Relaxed structures: P4/mmm MnGa(101) on C2/c CaAl4O7(100)

2 cells of MnGa(101) on 1 of CaAl4O7(100), with [010] along [001]; the film is strained by −1.6% and −3.1% in the plane and +2.6% along its normal. The learned potential PET-MAD placed the film on the substrate, for up to three pairs of terminations. DFT then relaxed up to 6 Å on each side of the interface, with the rest of the substrate held and the rest of the film rigid, and the same atoms of each slab alone.

The interface (24 Al, 6 Ca, 24 Ga, 24 Mn and 42 O atoms), relaxed in r2SCAN+rVV10:
120
Lattice="5.441 0 0 0 8.8619 0 0 0 44.8" pbc="T T F"
O 3.194 8.642 7.251
Ca 4.058 6.538 7.665
O 4.976 2.255 8.136
O 3.003 4.479 8.071
Al 4.218 0.773 8.322
O 0.117 5.064 8.302
Al 1.886 8.493 8.513
Al 4.449 3.763 8.723
Al 1.705 5.212 8.928
O 2.229 6.866 8.94
O 0.091 8.486 8.97
O 2.783 0.875 9.408
O 4.25 3.864 10.563
O 1.527 4.707 10.615
Al 0.106 8.076 10.859
Al 2.832 0.796 11.144
O 4.891 6.548 11.361
Al 2.738 3.845 11.542
Al 5.406 4.893 11.469
O 1.686 8.389 11.545
O 4.463 0.391 11.578
O 2.262 2.237 11.861
Ca 0.402 1.705 12.996
O 0.402 4.14 12.996
O 3.123 4.722 12.996
Ca 3.123 7.157 12.996
O 1.822 0.466 14.408
O 4.542 8.396 14.408
O 4.116 2.263 14.456
Al 3.604 3.909 14.473
Al 0.884 4.953 14.473
O 1.395 6.599 14.456
Al 3.436 0.766 15.002
Al 0.715 8.095 15.002
O 2.036 3.926 15.365
O 4.756 4.936 15.365
O 3.329 0.505 16.77
O 0.608 8.357 16.77
Al 1.929 3.664 17.133
Al 4.649 5.197 17.133
Al 1.76 0.522 17.662
O 1.249 2.168 17.679
O 3.543 3.965 17.727
O 0.822 4.897 17.727
O 3.97 6.694 17.679
Al 4.481 8.34 17.662
O 4.962 0.291 19.139
Ca 4.962 2.726 19.139
Ca 2.242 6.136 19.139
O 2.242 8.571 19.139
O 3.205 2.176 20.528
Al 2.635 0.56 20.6
O 0.973 3.984 20.629
O 3.699 4.895 20.574
Al 5.368 8.349 20.64
O 0.499 6.717 20.666
Al 2.606 3.661 21.174
Al 5.29 5.205 21.208
O 1.099 0.504 21.521
O 3.771 8.4 21.479
O 2.624 3.785 22.963
O 5.303 4.973 23.021
Al 3.577 8.043 23.209
Al 0.831 0.733 23.292
O 3.055 6.42 23.503
O 0.239 2.269 23.636
Al 1.015 3.742 23.72
O 5.162 8.349 23.752
Al 3.698 4.864 23.948
O 2.321 0.105 24.02
Ca 1.026 6.736 24.376
O 1.369 4.625 25.184
Mn 2.651 0.193 26.094
Mn 5.34 4.537 26.626
Mn 2.679 4.505 26.735
Ga 4.026 2.259 26.913
Ga 4.001 6.808 26.913
Mn 5.326 0.115 27.124
Ga 1.265 2.196 27.102
Ga 1.384 6.935 27.247
Ga 1.26 3.949 29.14
Ga 4.007 3.939 29.114
Mn 5.348 6.177 29.238
Ga 3.953 8.372 29.247
Mn 2.644 1.747 29.328
Mn 2.648 6.12 29.317
Ga 1.28 8.422 29.326
Mn 5.336 1.731 29.374
Ga 3.985 1.249 31.535
Ga 1.268 1.25 31.532
Mn 2.627 3.484 31.462
Mn 5.348 3.474 31.476
Ga 1.257 5.677 31.487
Ga 4.001 5.671 31.49
Mn 2.632 7.886 31.516
Mn 5.343 7.889 31.52
Mn 2.623 0.707 33.728
Mn 5.343 0.707 33.728
Ga 1.263 2.922 33.728
Ga 3.983 2.922 33.728
Mn 2.623 5.138 33.728
Mn 5.343 5.138 33.728
Ga 1.263 7.353 33.728
Ga 3.983 7.353 33.728
Ga 1.263 0.112 35.988
Ga 3.983 0.112 35.988
Mn 2.623 2.328 35.988
Mn 5.343 2.328 35.988
Ga 1.263 4.543 35.988
Ga 3.983 4.543 35.988
Mn 2.623 6.759 35.988
Mn 5.343 6.759 35.988
Ga 1.263 1.734 38.248
Ga 3.983 1.734 38.248
Mn 2.623 3.949 38.248
Mn 5.343 3.949 38.248
Ga 1.263 6.164 38.248
Ga 3.983 6.164 38.248
Mn 2.623 8.38 38.248
Mn 5.343 8.38 38.248

The strained slab of P4/mmm MnGa(101) alone (24 Ga and 24 Mn atoms), relaxed in r2SCAN+rVV10:
48
Lattice="5.441 0 0 0 8.8619 0 0 0 25.6" pbc="T T F"
Ga 1.227 2.295 7.048
Ga 3.947 2.295 7.048
Ga 1.227 6.726 7.048
Ga 3.947 6.726 7.048
Mn 2.587 0.084 7.217
Mn 5.308 0.084 7.217
Mn 2.587 4.515 7.217
Mn 5.308 4.515 7.217
Ga 1.228 3.884 9.439
Ga 3.948 3.884 9.439
Ga 1.228 8.315 9.439
Ga 3.948 8.315 9.439
Mn 2.588 1.683 9.499
Mn 5.308 1.683 9.499
Mn 2.588 6.114 9.499
Mn 5.308 6.114 9.499
Ga 1.227 1.134 11.702
Ga 3.948 1.134 11.702
Mn 2.587 3.353 11.691
Mn 5.308 3.353 11.691
Ga 1.227 5.565 11.702
Ga 3.948 5.565 11.702
Mn 2.587 7.783 11.691
Mn 5.308 7.783 11.691
Mn 2.587 0.548 13.93
Mn 5.307 0.548 13.93
Ga 1.227 2.764 13.93
Ga 3.947 2.764 13.93
Mn 2.587 4.979 13.93
Mn 5.307 4.979 13.93
Ga 1.227 7.195 13.93
Ga 3.947 7.195 13.93
Mn 2.587 2.17 16.19
Mn 5.307 2.17 16.19
Ga 1.227 4.385 16.19
Ga 3.947 4.385 16.19
Mn 2.587 6.6 16.19
Mn 5.307 6.6 16.19
Ga 1.227 8.816 16.19
Ga 3.947 8.816 16.19
Ga 1.227 1.575 18.45
Ga 3.947 1.575 18.45
Mn 2.587 3.791 18.45
Mn 5.307 3.791 18.45
Ga 1.227 6.006 18.45
Ga 3.947 6.006 18.45
Mn 2.587 8.222 18.45
Mn 5.307 8.222 18.45
